Relaxed structures: Pm-3m KZnF3(100) on Pnma CaZrO3(010)

2 cells of KZnF3(100) on 1 of CaZrO3(010), with [01-1] along [001]; the film is strained by +1.1% and −2.3% in the plane and +0.7% along its normal. The learned potential PET-MAD placed the film on the substrate, for up to three pairs of terminations. DFT then relaxed up to 6 Å on each side of the interface, with the rest of the substrate held and the rest of the film rigid, and the same atoms of each slab alone.

The interface (10 Ca, 30 F, 10 K, 30 O, 10 Zn and 10 Zr atoms), relaxed in r2SCAN+rVV10:
100
Lattice="5.572 0 0 0 5.7655 0 0 0 51.84" pbc="T T F"
O 3.847 1.101 6.719
O 4.512 3.982 6.716
Zr 5.446 0.007 7.142
Zr 2.91 2.891 7.142
O 1.19 1.575 7.498
O 1.596 4.459 7.497
Ca 2.647 0.253 8.937
Ca 0.138 3.135 8.938
O 3.409 2.646 9.054
O 4.949 5.529 9.054
O 1.104 1.714 10.577
O 1.682 4.597 10.577
Zr 2.782 2.864 11.061
Zr 0.004 5.747 11.062
O 3.882 1.151 11.505
O 4.475 4.034 11.505
O 0.597 0.239 13.051
Ca 5.497 2.581 13.051
O 2.189 3.122 13.051
Ca 2.861 5.464 13.051
O 3.882 1.151 14.596
O 4.475 4.034 14.596
Zr 0 0 15.05
Zr 2.786 2.883 15.05
O 1.096 1.732 15.505
O 1.69 4.615 15.505
Ca 2.711 0.302 17.05
O 3.383 2.644 17.05
Ca 0.075 3.185 17.05
O 4.975 5.527 17.05
O 1.096 1.732 18.596
O 1.69 4.615 18.596
Zr 0 0 19.05
Zr 2.786 2.883 19.05
O 3.882 1.151 19.504
O 4.475 4.034 19.504
O 0.611 0.245 21.043
Ca 5.497 2.579 21.041
O 2.175 3.128 21.043
Ca 2.86 5.462 21.041
O 3.869 1.13 22.595
O 4.489 4.012 22.596
Zr 2.778 2.881 23.044
Zr 0.007 5.764 23.044
O 1.073 1.744 23.516
O 1.712 4.626 23.517
Ca 2.767 0.311 25.023
O 3.358 2.61 25.007
Ca 0.017 3.194 25.021
O 4.999 5.493 25.008
F 1.086 1.681 26.619
F 1.7 4.565 26.62
Zn 2.88 2.85 26.851
Zn 5.478 5.733 26.851
F 3.789 1.018 27.193
F 4.57 3.902 27.193
F 2.645 2.805 28.893
F 0.141 5.688 28.893
K 0.016 2.627 29.045
K 2.772 5.509 29.045
F 4.171 1.26 30.924
Zn 2.78 2.708 30.927
F 4.19 4.143 30.924
Zn 0.007 5.591 30.927
F 1.406 1.259 30.998
F 1.381 4.143 30.998
K 0.001 2.71 32.961
F 2.787 2.71 32.961
F 0.001 5.593 32.961
K 2.787 5.593 32.961
F 1.394 1.269 34.993
F 4.18 1.269 34.993
Zn 2.787 2.71 34.993
F 1.394 4.152 34.993
F 4.18 4.152 34.993
Zn 0.001 5.593 34.993
K 0.001 2.71 37.025
F 2.787 2.71 37.025
F 0.001 5.593 37.025
K 2.787 5.593 37.025
F 1.394 1.269 39.057
F 4.18 1.269 39.057
Zn 2.787 2.71 39.057
F 1.394 4.152 39.057
F 4.18 4.152 39.057
Zn 0.001 5.593 39.057
K 0 2.708 41.05
F 2.786 2.71 41.084
F 0 5.593 41.084
K 2.786 5.591 41.05
F 1.395 1.269 43.078
F 4.178 1.271 43.078
Zn 2.785 2.711 43.125
F 1.392 4.154 43.078
F 4.181 4.152 43.078
Zn 5.571 5.594 43.125
K 0.001 2.713 44.966
K 2.787 5.595 44.966
F 2.783 2.711 45.126
F 5.569 5.594 45.126

The strained slab of Pm-3m KZnF3(100) alone (30 F, 10 K and 10 Zn atoms), relaxed in r2SCAN+rVV10:
50
Lattice="5.572 0 0 0 5.7655 0 0 0 32" pbc="T T F"
F 1.394 1.266 6.861
F 4.179 1.265 6.861
Zn 2.787 2.707 6.944
F 1.393 4.148 6.861
F 4.18 4.148 6.861
Zn 0.001 5.59 6.944
K 0.001 2.707 8.869
F 2.787 2.706 8.93
F 0.001 5.588 8.93
K 2.788 5.59 8.869
F 1.395 1.264 10.942
F 4.181 1.264 10.942
F 1.395 4.147 10.942
F 4.181 4.147 10.942
Zn 2.788 2.705 10.955
Zn 0.002 5.588 10.955
K 0.003 2.705 12.971
F 2.788 2.705 12.971
F 0.003 5.587 12.971
K 2.788 5.587 12.971
F 1.395 1.263 15.003
F 4.181 1.263 15.003
Zn 2.788 2.705 15.003
F 1.395 4.146 15.003
F 4.181 4.146 15.003
Zn 0.003 5.587 15.003
K 0.003 2.705 17.035
F 2.788 2.705 17.035
F 0.003 5.587 17.035
K 2.788 5.587 17.035
F 1.395 1.263 19.067
F 4.181 1.263 19.067
Zn 2.788 2.705 19.067
F 1.395 4.146 19.067
F 4.181 4.146 19.067
Zn 0.003 5.587 19.067
K 0.001 2.703 21.06
F 2.787 2.705 21.094
F 0.001 5.588 21.094
K 2.787 5.586 21.06
F 1.397 1.263 23.088
F 4.179 1.266 23.088
Zn 2.786 2.706 23.134
F 1.393 4.149 23.088
F 4.183 4.146 23.088
Zn 0.001 5.588 23.134
K 0.002 2.707 24.976
K 2.788 5.59 24.976
F 2.785 2.705 25.136
F 5.57 5.588 25.136

The interface (10 Ca, 30 F, 10 K, 30 O, 10 Zn and 10 Zr atoms), relaxed in r2SCAN+rVV10:
100
Lattice="5.572 0 0 0 5.7655 0 0 0 51.84" pbc="T T F"
O 3.321 2.58 6.806
O 5.037 5.459 6.806
Ca 2.929 0.346 6.984
Ca 5.432 3.229 6.985
O 1.045 1.763 8.325
O 1.741 4.645 8.323
Zr 0.021 0.01 8.741
Zr 2.767 2.892 8.741
O 3.823 1.065 9.164
O 4.538 3.946 9.162
O 0.596 0.247 10.784
Ca 5.514 2.579 10.789
O 2.19 3.131 10.783
Ca 2.843 5.461 10.789
O 3.882 1.151 12.313
O 4.475 4.034 12.313
Zr 0 0 12.768
Zr 2.786 2.883 12.768
O 1.096 1.732 13.222
O 1.69 4.615 13.222
Ca 2.711 0.302 14.767
O 3.383 2.644 14.767
Ca 0.075 3.185 14.767
O 4.975 5.527 14.767
O 1.096 1.732 16.313
O 1.69 4.615 16.313
Zr 0 0 16.767
Zr 2.786 2.883 16.767
O 3.882 1.151 17.221
O 4.475 4.034 17.221
O 0.597 0.239 18.766
Ca 5.497 2.581 18.766
O 2.189 3.122 18.766
Ca 2.861 5.464 18.766
O 3.895 1.155 20.298
O 4.47 4.039 20.297
Zr 2.785 2.873 20.752
Zr 0.01 5.756 20.753
O 1.099 1.73 21.204
O 1.698 4.613 21.202
Ca 2.696 0.282 22.806
O 3.399 2.629 22.771
Ca 0.11 3.165 22.808
O 4.978 5.512 22.775
O 1.162 1.584 24.196
O 1.646 4.465 24.19
Zr 5.55 0.039 24.701
Zr 2.836 2.923 24.698
O 3.719 0.942 25.081
O 4.663 3.825 25.083
F 1.803 2.782 26.63
F 1.035 5.656 26.626
Zn 2.956 0.629 26.891
Zn 5.457 3.519 26.89
F 4.363 2.003 27.424
F 4.073 4.894 27.435
F 2.574 0.697 28.91
F 0.282 3.578 28.913
K 0.028 0.551 29.09
K 2.845 3.425 29.083
Zn 2.816 0.61 30.945
F 4.237 2.04 30.93
Zn 0.06 3.493 30.945
F 4.211 4.923 30.929
F 1.435 2.053 31.045
F 1.442 4.936 31.042
K 0.052 0.607 32.98
F 2.838 0.607 32.98
F 0.052 3.489 32.98
K 2.838 3.489 32.98
Zn 2.838 0.607 35.012
F 1.445 2.048 35.012
F 4.231 2.048 35.012
Zn 0.052 3.489 35.012
F 1.445 4.931 35.012
F 4.231 4.931 35.012
K 0.052 0.607 37.044
F 2.838 0.607 37.044
F 0.052 3.489 37.044
K 2.838 3.489 37.044
Zn 2.838 0.607 39.076
F 1.445 2.048 39.076
F 4.231 2.048 39.076
Zn 0.052 3.489 39.076
F 1.445 4.931 39.076
F 4.231 4.931 39.076
K 0.05 0.605 41.069
F 2.837 0.607 41.103
F 0.051 3.49 41.103
K 2.836 3.487 41.069
Zn 2.836 0.608 43.144
F 4.232 2.048 43.098
F 1.442 2.05 43.098
Zn 0.05 3.49 43.144
F 1.446 4.931 43.098
F 4.228 4.933 43.098
K 0.051 0.609 44.985
K 2.837 3.492 44.985
F 2.834 0.607 45.145
F 0.048 3.49 45.145

The interface (10 Ca, 30 F, 10 K, 30 O, 10 Zn and 10 Zr atoms), relaxed in r2SCAN+rVV10:
100
Lattice="5.572 0 0 0 5.7655 0 0 0 51.84" pbc="T T F"
O 3.321 2.58 6.699
O 5.037 5.459 6.699
Ca 2.929 0.346 6.878
Ca 5.432 3.229 6.879
O 1.045 1.763 8.219
O 1.741 4.645 8.217
Zr 0.021 0.01 8.634
Zr 2.767 2.892 8.634
O 3.823 1.065 9.058
O 4.538 3.946 9.055
O 0.596 0.247 10.677
Ca 5.514 2.579 10.682
O 2.19 3.131 10.676
Ca 2.843 5.461 10.683
O 3.882 1.151 12.207
O 4.475 4.034 12.207
Zr 0 0 12.661
Zr 2.786 2.883 12.661
O 1.096 1.732 13.115
O 1.69 4.615 13.115
Ca 2.711 0.302 14.66
O 3.383 2.644 14.66
Ca 0.075 3.185 14.66
O 4.975 5.527 14.66
O 1.096 1.732 16.206
O 1.69 4.615 16.206
Zr 0 0 16.66
Zr 2.786 2.883 16.66
O 3.882 1.151 17.114
O 4.475 4.034 17.114
O 0.597 0.239 18.66
Ca 5.497 2.581 18.66
O 2.189 3.122 18.66
Ca 2.861 5.464 18.66
O 3.901 1.166 20.178
O 4.457 4.048 20.179
Zr 2.781 2.869 20.648
Zr 0.004 5.752 20.647
O 1.1 1.722 21.135
O 1.685 4.605 21.136
O 3.385 2.644 22.649
O 4.973 5.527 22.649
Ca 2.68 0.266 22.746
Ca 0.105 3.15 22.745
O 1.167 1.62 24.258
O 1.618 4.503 24.259
Zr 5.489 0.001 24.597
Zr 2.868 2.883 24.597
O 3.86 1.105 24.953
O 4.497 3.987 24.952
F 2.593 2.863 26.829
F 0.191 5.745 26.829
K 5.548 2.75 26.929
K 2.808 5.631 26.927
F 4.168 1.352 28.829
F 4.187 4.235 28.83
F 1.395 1.359 28.949
Zn 2.774 2.801 28.867
F 1.388 4.242 28.949
Zn 0.01 5.684 28.867
K 0.001 2.801 30.91
F 2.818 2.804 30.897
K 2.783 5.683 30.91
F 5.537 5.687 30.897
F 1.392 1.361 32.92
F 4.178 1.361 32.92
Zn 2.785 2.803 32.92
F 1.392 4.244 32.92
F 4.178 4.244 32.92
Zn 5.571 5.685 32.92
F 2.785 2.803 34.952
K 5.571 2.803 34.952
K 2.785 5.685 34.952
F 5.571 5.685 34.952
F 1.392 1.361 36.984
F 4.178 1.361 36.984
Zn 2.785 2.803 36.984
F 1.392 4.244 36.984
F 4.178 4.244 36.984
Zn 5.571 5.685 36.984
F 2.785 2.803 39.016
K 5.571 2.803 39.016
K 2.785 5.685 39.016
F 5.571 5.685 39.016
F 1.391 1.36 41.04
F 4.175 1.364 41.04
Zn 2.783 2.803 41.035
F 1.389 4.247 41.04
F 4.178 4.243 41.04
Zn 5.569 5.686 41.035
F 2.784 2.802 43.061
K 5.569 2.804 43.127
K 2.784 5.687 43.127
F 5.57 5.685 43.061
F 1.391 1.364 45.123
F 4.172 1.364 45.123
Zn 2.782 2.806 45.054
F 1.386 4.247 45.123
F 4.177 4.247 45.123
Zn 5.568 5.689 45.054

The strained slab of Pm-3m KZnF3(100) alone (30 F, 10 K and 10 Zn atoms), relaxed in r2SCAN+rVV10:
50
Lattice="5.572 0 0 0 5.7655 0 0 0 32" pbc="T T F"
F 2.782 2.803 6.864
F 5.568 5.685 6.864
K 5.569 2.803 7.022
K 2.784 5.686 7.022
F 1.391 1.359 8.91
F 4.177 1.361 8.909
Zn 2.782 2.801 8.866
F 1.391 4.244 8.909
F 4.177 4.242 8.91
Zn 5.568 5.684 8.866
F 2.784 2.801 10.907
K 5.571 2.801 10.938
K 2.785 5.684 10.938
F 5.57 5.684 10.907
F 1.392 1.36 12.932
F 4.178 1.36 12.932
Zn 2.785 2.801 12.932
F 1.392 4.242 12.932
F 4.178 4.242 12.932
Zn 5.57 5.684 12.932
F 2.785 2.801 14.964
K 5.57 2.801 14.964
K 2.785 5.684 14.964
F 5.57 5.684 14.964
F 1.392 1.36 16.996
F 4.178 1.36 16.996
Zn 2.785 2.801 16.996
F 1.392 4.242 16.996
F 4.178 4.242 16.996
Zn 5.57 5.684 16.996
F 2.785 2.801 19.028
K 5.57 2.801 19.028
K 2.785 5.684 19.028
F 5.57 5.684 19.028
Zn 2.783 2.801 21.048
Zn 5.569 5.684 21.048
F 1.391 1.359 21.052
F 4.175 1.362 21.053
F 1.389 4.245 21.053
F 4.177 4.241 21.052
F 2.784 2.801 23.073
K 5.569 2.802 23.14
K 2.783 5.685 23.14
F 5.57 5.684 23.073
F 1.39 1.363 25.136
F 4.172 1.363 25.135
Zn 2.781 2.804 25.067
F 1.386 4.245 25.135
F 4.176 4.246 25.136
Zn 5.567 5.687 25.067
